Relaxed structures: Fm-3m AcH2(111) on R-3m PdCoO2(0001)

4 cells of AcH2(111) on 9 of PdCoO2(0001), with [1-10] along [1-210]; the film is strained by +1.3% and +1.3% in the plane and −0.3% along its normal. The learned potential PET-MAD placed the film on the substrate, for up to three pairs of terminations. DFT then relaxed up to 6 Å on each side of the interface, with the rest of the substrate held and the rest of the film rigid, and the same atoms of each slab alone.

The interface (16 Ac, 18 Co, 32 H, 36 O and 18 Pd atoms), relaxed in r2SCAN+rVV10:
120
Lattice="8.4511 0 0 -4.2255 7.3188 0 0 0 38.4" pbc="T T F"
O 1.41 0.821 7.646
O 4.226 0.821 7.646
O 7.044 0.821 7.646
O 0.001 3.26 7.646
O 2.818 3.26 7.646
O 5.635 3.26 7.646
O -1.408 5.7 7.646
O 1.409 5.7 7.646
O 4.226 5.7 7.646
Co 0 1.634 8.513
Co 2.817 1.634 8.513
Co 5.634 1.634 8.513
Co -1.409 4.073 8.513
Co 1.408 4.073 8.513
Co 4.226 4.073 8.513
Co -2.817 6.513 8.513
Co 0 6.513 8.513
Co 2.817 6.513 8.513
O 0.001 0.007 9.5
O 2.818 0.007 9.5
O 5.636 0.007 9.5
O -1.407 2.447 9.5
O 1.41 2.447 9.5
O 4.227 2.447 9.5
O -2.816 4.886 9.5
O 0.001 4.886 9.5
O 2.818 4.886 9.5
Pd 0.003 0.003 11.463
Pd 2.82 0.003 11.463
Pd 5.637 0.003 11.463
Pd -1.406 2.442 11.463
Pd 1.411 2.442 11.463
Pd 4.228 2.442 11.463
Pd -2.814 4.882 11.463
Pd 0.003 4.882 11.463
Pd 2.82 4.882 11.463
O 1.4 2.435 13.448
O 4.238 2.435 13.448
O 2.819 4.891 13.449
O 2.819 -0.001 13.454
O 5.65 0.009 13.463
O 8.439 0.008 13.464
O 7.044 2.425 13.463
O -2.814 4.881 13.455
O -0.001 4.882 13.453
Co 1.408 0.807 14.414
Co 4.23 0.808 14.414
Co 7.045 0.814 14.444
Co -0.005 3.257 14.413
Co 2.819 3.254 14.384
Co 5.643 3.255 14.415
Co -1.408 5.694 14.429
Co 1.405 5.698 14.413
Co 4.232 5.698 14.416
O 2.82 1.617 15.328
O 1.402 4.072 15.328
O 4.236 4.071 15.331
O -0.003 1.628 15.414
O 5.64 1.625 15.416
O -1.407 4.064 15.383
O -2.82 6.509 15.384
O 0.005 6.509 15.382
O 2.816 6.51 15.415
Pd 0.107 1.706 17.495
Pd 2.809 1.695 17.471
Pd 5.528 1.694 17.495
Pd 1.447 4.047 17.479
Pd 4.165 4.044 17.48
Pd 2.807 6.383 17.497
Pd -1.423 4.106 17.61
Pd -2.814 6.51 17.622
Pd -0.041 6.505 17.602
H -1.361 5.699 18.63
H 0.564 1.974 19.036
H 5.086 1.963 19.04
H 2.816 5.877 19.045
Ac 2.827 0.749 19.962
Ac 7.053 0.833 20.039
Ac 0.651 4.53 19.966
Ac 5.02 4.541 19.963
H -1.392 3.24 20.931
H 2.835 3.269 20.879
H 0.745 6.946 20.928
H -3.537 6.952 20.934
H 2.817 0.848 22.644
H 7.042 0.84 22.633
H 0.712 4.495 22.649
H 4.925 4.498 22.644
Ac -1.404 3.271 23.414
Ac 2.828 3.276 23.382
Ac -3.517 6.937 23.419
Ac 0.715 6.94 23.413
H 0.707 2.059 24.285
H 4.933 2.059 24.285
H -1.406 5.718 24.285
H 2.82 5.718 24.285
H -1.405 3.279 26.012
H 2.82 3.279 26.012
H -3.518 6.938 26.012
H 0.707 6.938 26.012
Ac 0.711 2.06 26.767
Ac 4.936 2.06 26.767
Ac -1.402 5.72 26.767
Ac 2.823 5.72 26.767
H 2.827 0.845 27.643
H 7.052 0.845 27.643
H 0.714 4.505 27.643
H 4.939 4.505 27.643
H 0.692 2.062 29.332
H 4.917 2.062 29.332
H -1.421 5.721 29.332
H 2.805 5.721 29.332
Ac 2.814 0.843 30.13
Ac 7.039 0.843 30.13
Ac 0.701 4.503 30.13
Ac 4.926 4.503 30.13
H -1.412 3.287 30.869
H 2.814 3.287 30.869
H -3.524 6.946 30.869
H 0.701 6.946 30.869

The strained slab of Fm-3m AcH2(111) alone (16 Ac and 32 H atoms), relaxed in r2SCAN+rVV10:
48
Lattice="8.4511 0 0 -4.2255 7.3188 0 0 0 25.6" pbc="T T F"
H 0.699 2.067 6.898
H 4.924 2.067 6.898
H -1.414 5.726 6.898
H 2.812 5.726 6.899
Ac 2.815 0.845 7.818
Ac 7.04 0.845 7.818
Ac 0.702 4.504 7.818
Ac 4.928 4.504 7.818
H -1.405 3.281 8.528
H 2.82 3.281 8.527
H -3.518 6.94 8.527
H 0.707 6.941 8.527
H 2.814 0.844 10.254
H 7.04 0.844 10.254
H 0.702 4.504 10.254
H 4.927 4.504 10.254
Ac -1.404 3.28 11.092
Ac 2.821 3.28 11.092
Ac -3.517 6.94 11.092
Ac 0.708 6.939 11.092
H 0.695 2.068 11.953
H 4.92 2.068 11.953
H -1.418 5.727 11.953
H 2.808 5.727 11.953
H -1.417 3.287 13.681
H 2.808 3.287 13.681
H -3.53 6.947 13.681
H 0.695 6.947 13.681
Ac 0.698 2.069 14.435
Ac 4.924 2.069 14.435
Ac -1.414 5.728 14.435
Ac 2.811 5.728 14.435
H 2.814 0.854 15.312
H 7.04 0.854 15.312
H 0.702 4.513 15.312
H 4.927 4.513 15.312
H 0.68 2.07 17.001
H 4.905 2.07 17.001
H -1.433 5.73 17.001
H 2.792 5.73 17.001
Ac 2.802 0.852 17.799
Ac 7.027 0.852 17.799
Ac 0.689 4.512 17.799
Ac 4.914 4.512 17.799
H -1.424 3.296 18.537
H 2.802 3.296 18.537
H -3.537 6.955 18.537
H 0.689 6.955 18.537
